Relaxed structures from a DFT study of AlHCp adsorbed on Al/Ir-terminated IrAl(110)

They can include metastable forms and reference structures, such as a clean host or a free molecule. Learned potentials proposed many of the starting structures, and made any amorphous part.

A slab (Al33C5H6Ir32), relaxed in rev-vdW-DF2 with the first 32 atoms held:
76
Lattice="10.4141 0 0 -3.4714 9.8185 0 0 0 25" pbc="T T F"
Ir 0.868 1.227 6
Al 3.471 1.227 6
Ir 6.075 1.227 6
Al 8.678 1.227 6
Al 0 3.682 6
Ir 2.603 3.682 6
Al 5.207 3.682 6
Ir 7.81 3.682 6
Ir -0.868 6.136 6
Al 1.736 6.136 6
Ir 4.339 6.136 6
Al 6.943 6.136 6
Al -1.736 8.591 6
Ir 0.868 8.591 6
Al 3.471 8.591 6
Ir 6.075 8.591 6
Al 0 0 8.126
Ir 2.603 0 8.126
Al 5.207 0 8.126
Ir 7.81 0 8.126
Ir -0.868 2.455 8.126
Al 1.736 2.455 8.126
Ir 4.339 2.455 8.126
Al 6.943 2.455 8.126
Al -1.736 4.909 8.126
Ir 0.868 4.909 8.126
Al 3.471 4.909 8.126
Ir 6.075 4.909 8.126
Ir -2.603 7.364 8.126
Al 0 7.364 8.126
Ir 2.603 7.364 8.126
Al 5.207 7.364 8.126
Al 3.47 1.218 10.24
Ir 6.099 1.207 10.235
Ir 0.844 1.255 10.22
Ir 2.61 3.675 10.201
Ir 7.837 3.666 10.235
Ir -0.865 6.134 10.197
Ir 4.348 6.133 10.201
Al 6.951 6.141 10.241
Ir 0.871 8.589 10.196
Ir 6.042 8.604 10.22
Al 8.682 1.225 10.293
Al 0.013 3.694 10.301
Al 5.207 3.682 10.3
Al 1.737 6.136 10.254
Al -1.731 8.588 10.275
Al 3.465 8.575 10.301
Ir 2.624 0.033 12.267
Ir 4.326 2.441 12.327
Ir 6.082 4.925 12.328
Ir 0.885 4.96 12.288
Ir 2.562 7.331 12.288
Ir 7.786 7.333 12.268
Ir 7.855 0.011 12.419
Ir 9.549 2.412 12.419
Al 6.944 2.453 12.447
Al -3.393 9.763 12.384
Al 1.766 2.505 12.492
Al -1.729 4.917 12.473
Al 3.464 4.914 12.491
Al 5.17 7.318 12.492
Al -0.03 7.385 12.532
Al 1.732 9.81 12.474
Al 5.512 3.46 14.326
C 8.754 0.261 14.441
C 9.617 1.49 14.441
C 7.372 0.692 14.476
C 8.743 2.643 14.476
C 7.305 2.196 14.671
H 0.178 1.476 14.933
H 5.628 9.166 14.932
H 6.614 0.066 14.953
H 9.074 3.57 14.95
H 7.013 2.4 15.723
H 5.019 3.803 15.801

A slab (Al33C5H6Ir32), relaxed in rev-vdW-DF2 with the first 32 atoms held:
76
Lattice="10.4141 0 0 -3.4714 9.8185 0 0 0 25" pbc="T T F"
Ir 0.868 1.227 6
Al 3.471 1.227 6
Ir 6.075 1.227 6
Al 8.678 1.227 6
Al 0 3.682 6
Ir 2.603 3.682 6
Al 5.207 3.682 6
Ir 7.81 3.682 6
Ir -0.868 6.136 6
Al 1.736 6.136 6
Ir 4.339 6.136 6
Al 6.943 6.136 6
Al -1.736 8.591 6
Ir 0.868 8.591 6
Al 3.471 8.591 6
Ir 6.075 8.591 6
Al 0 0 8.126
Ir 2.603 0 8.126
Al 5.207 0 8.126
Ir 7.81 0 8.126
Ir -0.868 2.455 8.126
Al 1.736 2.455 8.126
Ir 4.339 2.455 8.126
Al 6.943 2.455 8.126
Al -1.736 4.909 8.126
Ir 0.868 4.909 8.126
Al 3.471 4.909 8.126
Ir 6.075 4.909 8.126
Ir -2.603 7.364 8.126
Al 0 7.364 8.126
Ir 2.603 7.364 8.126
Al 5.207 7.364 8.126
Ir 0.87 1.227 10.2
Ir 6.067 1.232 10.198
Ir 2.616 3.682 10.223
Ir 7.804 3.689 10.197
Ir -0.875 6.141 10.193
Ir 4.344 6.125 10.223
Ir 0.862 8.596 10.193
Ir 6.076 8.589 10.2
Al 3.463 1.222 10.263
Al 8.68 1.226 10.277
Al -0.002 3.677 10.259
Al 5.205 3.683 10.302
Al 1.734 6.138 10.277
Al 6.946 6.147 10.263
Al -1.738 8.593 10.278
Al 3.475 8.595 10.259
Ir 2.609 0.01 12.279
Ir 4.352 2.448 12.331
Ir -0.853 2.459 12.277
Ir 0.819 4.903 12.26
Ir 6.086 4.899 12.332
Ir 2.593 7.412 12.26
Ir 7.804 7.356 12.279
Ir 4.34 9.802 12.277
Al 5.21 0.021 12.535
Al 10.412 0.002 12.512
Al 6.983 2.427 12.454
Al 1.749 2.462 12.528
Al 8.659 4.899 12.531
Al 5.205 7.348 12.529
Al -0.008 7.37 12.489
Al 3.377 4.976 12.618
H 3.508 4.884 14.339
Al 5 3.836 14.378
H 6.895 1.566 15.473
H 7.764 4.099 15.733
C 6.306 2.411 15.823
C 6.763 3.742 15.96
H 4.269 1.512 16.112
C 4.919 2.382 16.15
C 5.667 4.551 16.382
C 4.527 3.7 16.522
H 5.694 5.622 16.569
H 3.532 4.011 16.829
